Relaxed surfaces of TiSc2N3 (Immm)

Miller indices refer to the conventional cell with roughly a = 3.1 Å, b = 9.3 Å, c = 4.4 Å. A slab's termination, or an adsorbate's site, needn't be the most stable one. Unless it was free, the lattice is the bulk crystal's, which may come from another functional.

A (001) slab (12 N, 8 Sc and 4 Ti atoms), relaxed in r2SCAN:
24
Lattice="3.1006 0 0 0 9.3399 0 0 0 21.5046" pbc="T T F"
N 1.55 1.452 7.461
Sc 0 3.094 7.482
N 1.55 4.67 7.487
Sc 0 6.246 7.482
N 1.55 7.888 7.461
Ti 0 0 7.658
N 0 0 9.644
N 0 3.176 9.612
Ti 1.55 4.67 9.633
N 0 6.164 9.612
Sc 1.55 1.582 9.68
Sc 1.55 7.758 9.68
Sc 0 3.088 11.825
Sc 0 6.252 11.825
Ti 0 0 11.871
N 1.55 1.494 11.892
N 1.55 4.67 11.861
N 1.55 7.846 11.892
Ti 1.55 4.67 13.846
N 0 0 14.018
Sc 1.55 1.576 14.023
N 0 3.218 14.043
N 0 6.122 14.043
Sc 1.55 7.764 14.023

A (001) slab with F added as an adsorbate (1 F, 24 N, 16 Sc and 8 Ti atoms), relaxed in r2SCAN with the first 24 atoms held:
49
Lattice="6.2013 0 0 0 9.3399 0 0 0 21.5046" pbc="T T F"
N 1.55 1.452 6.211
N 4.651 1.452 6.211
Sc 0 3.094 6.232
Sc 3.101 3.094 6.232
N 1.55 4.67 6.237
N 4.651 4.67 6.237
Sc 0 6.246 6.232
Sc 3.101 6.246 6.232
N 1.55 7.888 6.211
N 4.651 7.888 6.211
Ti 0 0 6.408
Ti 3.101 0 6.408
N 0 0 8.394
N 3.101 0 8.394
Sc 1.55 1.582 8.43
Sc 4.651 1.582 8.43
N 0 3.176 8.362
N 3.101 3.176 8.362
Ti 1.55 4.67 8.383
Ti 4.651 4.67 8.383
N 0 6.164 8.362
N 3.101 6.164 8.362
Sc 1.55 7.758 8.43
Sc 4.651 7.758 8.43
N 4.651 1.494 10.642
Sc 0.001 3.095 10.576
Sc 3.1 3.095 10.576
N 1.55 4.671 10.618
N 4.651 4.674 10.614
Sc 0.013 6.264 10.596
Sc 3.087 6.264 10.596
N 1.55 7.864 10.628
N 1.55 1.487 10.655
N 4.651 7.849 10.66
Ti 0.021 9.324 10.692
Ti 3.08 9.325 10.692
Ti 1.55 4.654 12.605
Ti 4.651 4.687 12.598
N 3.12 0.015 12.709
N 6.182 0.015 12.709
Sc 1.55 1.58 12.801
Sc 4.651 1.594 12.781
N 0.007 3.211 12.787
N 3.094 3.211 12.787
N 3.119 6.1 12.781
N 6.183 6.1 12.781
Sc 4.651 7.755 12.808
Sc 1.55 7.739 13.079
F 1.551 7.928 14.958

A (001) slab with F added as an adsorbate (1 F, 24 N, 16 Sc and 8 Ti atoms), relaxed in r2SCAN with the first 24 atoms held:
49
Lattice="6.2013 0 0 0 9.3399 0 0 0 21.5046" pbc="T T F"
N 1.55 1.452 6.211
N 4.651 1.452 6.211
Sc 0 3.094 6.232
Sc 3.101 3.094 6.232
N 1.55 4.67 6.237
N 4.651 4.67 6.237
Sc 0 6.246 6.232
Sc 3.101 6.246 6.232
N 1.55 7.888 6.211
N 4.651 7.888 6.211
Ti 0 0 6.408
Ti 3.101 0 6.408
N 0 0 8.394
N 3.101 0 8.394
Sc 1.55 1.582 8.43
Sc 4.651 1.582 8.43
N 0 3.176 8.362
N 3.101 3.176 8.362
Ti 1.55 4.67 8.383
Ti 4.651 4.67 8.383
N 0 6.164 8.362
N 3.101 6.164 8.362
Sc 1.55 7.758 8.43
Sc 4.651 7.758 8.43
N 1.557 1.494 10.639
N 4.645 1.494 10.639
Sc 0 3.096 10.56
Sc 3.101 3.097 10.568
N 1.556 4.672 10.602
N 4.645 4.672 10.602
Sc 0 6.267 10.586
Sc 3.101 6.276 10.615
N 1.551 7.856 10.677
N 4.65 7.856 10.677
Ti 0 9.337 10.696
Ti 3.101 9.314 10.686
N 0 0.097 12.626
Ti 1.537 4.667 12.586
Ti 4.664 4.667 12.586
N 0 6.018 12.696
Sc 1.556 1.599 12.773
Sc 4.646 1.599 12.773
N 0 3.21 12.782
N 3.101 3.208 12.776
N 3.101 6.131 12.83
N 3.101 9.324 12.796
Sc 1.489 7.753 12.975
Sc 4.712 7.753 12.975
F 0 7.786 14.544
